Relaxed surfaces of Y2NiZn (Fm-3m)

Miller indices refer to the conventional cell with roughly a = 7.0 Å. A slab's termination, or an adsorbate's site, needn't be the most stable one. Unless it was free, the lattice is the bulk crystal's, which may come from another functional.

A (110) slab (6 Ni, 12 Y and 6 Zn atoms), relaxed in r2SCAN with the first 8 atoms held:
24
Lattice="4.8995 0 0 0 6.9289 0 0 0 27.5487" pbc="T T F"
Ni 0 0 12.549
Y 2.45 1.732 12.549
Zn 0 3.464 12.549
Y 2.45 5.197 12.549
Zn 2.45 0 14.999
Y 0 1.732 14.999
Ni 2.45 3.464 14.999
Y 0 5.197 14.999
Y 2.45 1.718 7.571
Y 2.45 5.211 7.571
Zn 0 3.464 7.654
Ni 0 0 8.103
Ni 2.45 3.464 9.762
Zn 2.45 0 9.94
Y 0 1.745 10.107
Y 0 5.184 10.107
Y 2.45 1.719 17.442
Y 2.45 5.21 17.442
Zn 0 3.464 17.609
Ni 0 0 17.787
Ni 2.45 3.464 19.446
Zn 2.45 0 19.895
Y 0 1.747 19.978
Y 0 5.182 19.978

A (331) slab (14 Ni, 28 Y and 14 Zn atoms), relaxed in r2SCAN with the first 22 atoms held:
56
Lattice="9.799 0 0 2.4497 10.6782 0 0 0 26.4273" pbc="T T F"
Y 2.45 9.554 11.227
Y 7.349 9.554 11.227
Ni 4.899 7.868 11.624
Ni 9.799 7.868 11.624
Y 2.45 6.182 12.021
Y 7.349 6.182 12.021
Zn 4.899 4.496 12.419
Zn 9.799 4.496 12.419
Y 2.45 2.81 12.816
Y 7.349 2.81 12.816
Ni 4.899 1.124 13.214
Ni 9.799 1.124 13.214
Y 4.899 10.116 13.611
Y 9.799 10.116 13.611
Zn 2.45 8.43 14.008
Zn 7.349 8.43 14.008
Y 4.899 6.744 14.406
Y 9.799 6.744 14.406
Ni 2.45 5.058 14.803
Ni 7.349 5.058 14.803
Y 4.899 3.372 15.201
Y 9.799 3.372 15.201
Zn 4.252 0.152 6.979
Y 7.423 1.971 8.183
Y 2.221 2.067 8.153
Y 4.814 9.128 8.674
Y 9.892 9.079 8.735
Ni 5.441 0.182 8.933
Ni 0.118 0.277 8.921
Zn 2.464 7.228 9.221
Zn 7.354 7.389 9.185
Y 4.926 5.538 9.581
Y 9.772 5.493 9.571
Ni 2.423 3.926 10.258
Ni 7.332 3.86 10.284
Y 4.882 2.272 10.514
Y 9.78 2.259 10.606
Zn 2.414 0.567 10.668
Zn 7.305 0.552 10.702
Zn 7.393 1.696 15.726
Zn 2.485 1.681 15.759
Y 7.369 10.667 15.821
Y 2.467 10.655 15.913
Ni 9.816 9.066 16.143
Ni 4.926 9.001 16.169
Y 2.423 7.388 16.847
Y 7.376 7.433 16.856
Zn 9.795 5.537 17.242
Zn 4.885 5.698 17.206
Ni 4.782 1.971 17.507
Ni 9.258 2.066 17.494
Y 7.256 3.847 17.693
Y 2.535 3.798 17.753
Y 7.275 0.277 18.244
Y 2.679 0.181 18.274
Zn 0.647 2.096 19.448

A (311) slab (14 Ni, 28 Y and 14 Zn atoms), relaxed in r2SCAN with the first 22 atoms held:
56
Lattice="8.4862 0 0 2.8287 9.3818 0 0 0 29.9241" pbc="T T F"
Y 8.486 2.559 12.351
Y 9.901 7.25 12.351
Ni 5.657 3.412 12.873
Ni 7.072 8.102 12.873
Y 2.829 4.264 13.395
Y 4.243 8.955 13.395
Zn 7.072 0.426 13.917
Zn 8.486 5.117 13.917
Y 4.243 1.279 14.44
Y 5.657 5.97 14.44
Ni 1.414 2.132 14.962
Ni 2.829 6.823 14.962
Y 7.072 2.985 15.484
Y 8.486 7.676 15.484
Zn 4.243 3.838 16.007
Zn 5.657 8.529 16.007
Y 0 0 16.529
Y 1.414 4.691 16.529
Ni 5.657 0.853 17.051
Ni 7.072 5.544 17.051
Y 2.829 1.706 17.573
Y 4.243 6.397 17.573
Zn 5.382 3.458 7.937
Y 7.938 5.289 8.13
Y 6.691 0.568 8.192
Y 1.412 2.248 9.121
Y 2.775 6.72 9.097
Ni 4.258 1.536 9.195
Ni 5.482 5.74 9.182
Zn 8.573 7.651 9.688
Zn 7.109 3.014 9.77
Y 5.677 8.522 9.973
Ni 8.374 0.026 10.392
Ni 9.564 4.772 10.381
Y 4.135 3.861 10.459
Y 5.653 0.819 11.365
Y 7.048 5.593 11.376
Zn 2.801 1.565 11.691
Zn 4.273 6.531 11.69
Zn 8.514 2.7 18.233
Zn 9.87 7.115 18.234
Y 7.096 8.053 18.548
Y 5.662 3.445 18.559
Y 7.18 0.403 19.465
Ni 2.941 4.238 19.532
Ni 4.579 8.875 19.543
Y 8.466 5.124 19.951
Zn 4.206 1.251 20.154
Zn 5.57 5.996 20.237
Ni 7.057 2.728 20.729
Ni 8.662 7.906 20.742
Y 1.417 2.016 20.803
Y 2.883 6.926 20.827
Y 4.624 3.697 21.732
Y 6.206 8.357 21.794
Zn 5.933 0.806 21.987

A (111) slab (8 Ni, 16 Y and 8 Zn atoms), relaxed in r2SCAN:
32
Lattice="4.8995 0 0 0 8.4862 0 0 0 31.3017" pbc="T T F"
Zn 0 2.934 7.814
Y 2.45 1.271 8.595
Y 0 5.827 8.664
Ni 2.45 4.213 9.775
Ni 0 0.015 9.877
Y 0 2.852 10.636
Y 2.45 7.059 10.707
Zn 2.45 1.416 11.511
Zn 0 5.664 11.58
Y 0 0.016 12.673
Y 2.45 4.23 12.652
Ni 0 2.843 13.723
Ni 2.45 7.054 13.683
Y 2.45 1.413 14.642
Y 0 5.659 14.637
Zn 2.45 4.24 15.631
Zn 0 0.003 15.67
Y 0 2.83 16.66
Y 2.45 7.071 16.664
Ni 2.45 1.4 17.579
Ni 0 5.676 17.618
Y 0 0.013 18.65
Y 2.45 4.227 18.628
Zn 2.45 7.065 19.721
Zn 0 2.827 19.791
Y 0 5.67 20.594
Y 2.45 1.391 20.666
Ni 2.45 4.228 21.425
Ni 0 0.03 21.527
Y 2.45 6.902 22.637
Y 0 2.972 22.707
Zn 2.45 1.309 23.487

A (111) slab (12 Ni, 24 Y and 12 Zn atoms), relaxed in r2SCAN with the first 18 atoms held:
48
Lattice="8.4862 0 0 4.2431 7.3492 0 0 0 30.3016" pbc="T T F"
Y 0 0 12.651
Y 4.243 2.45 12.651
Y 8.486 4.899 12.651
Ni 2.829 0 13.651
Ni 7.072 2.45 13.651
Ni 2.829 4.899 13.651
Y 5.657 0 14.651
Y 1.414 2.45 14.651
Y 5.657 4.899 14.651
Zn 0 0 15.651
Zn 4.243 2.45 15.651
Zn 8.486 4.899 15.651
Y 2.829 0 16.651
Y 7.072 2.45 16.651
Y 2.829 4.899 16.651
Ni 5.657 0 17.651
Ni 1.414 2.45 17.651
Ni 5.657 4.899 17.651
Zn 3.473 1.117 7.943
Zn 5.782 2.45 7.943
Zn 3.474 3.783 7.943
Y 9.272 2.449 8.488
Y 5.972 5.445 8.488
Y 10.214 6.804 8.488
Ni 4.243 2.45 9.927
Ni 8.486 4.899 9.959
Ni 4.243 7.348 9.959
Y 2.893 0.112 10.646
Y 6.943 2.45 10.646
Y 2.893 4.788 10.646
Zn 9.786 2.45 11.447
Zn 5.715 4.999 11.446
Zn 9.958 7.25 11.447
Y 0 0 18.64
Y 4.243 2.45 18.638
Y 8.486 4.9 18.64
Zn 7.075 2.45 19.735
Zn 11.314 4.902 19.735
Zn 7.07 7.347 19.735
Y 5.656 0.003 20.659
Y 1.418 2.45 20.659
Y 5.656 4.897 20.66
Ni 4.243 2.45 21.446
Ni 0 0 21.453
Ni 8.486 4.9 21.453
Y 7.083 2.45 22.623
Y 11.31 4.909 22.623
Y 7.067 7.341 22.624
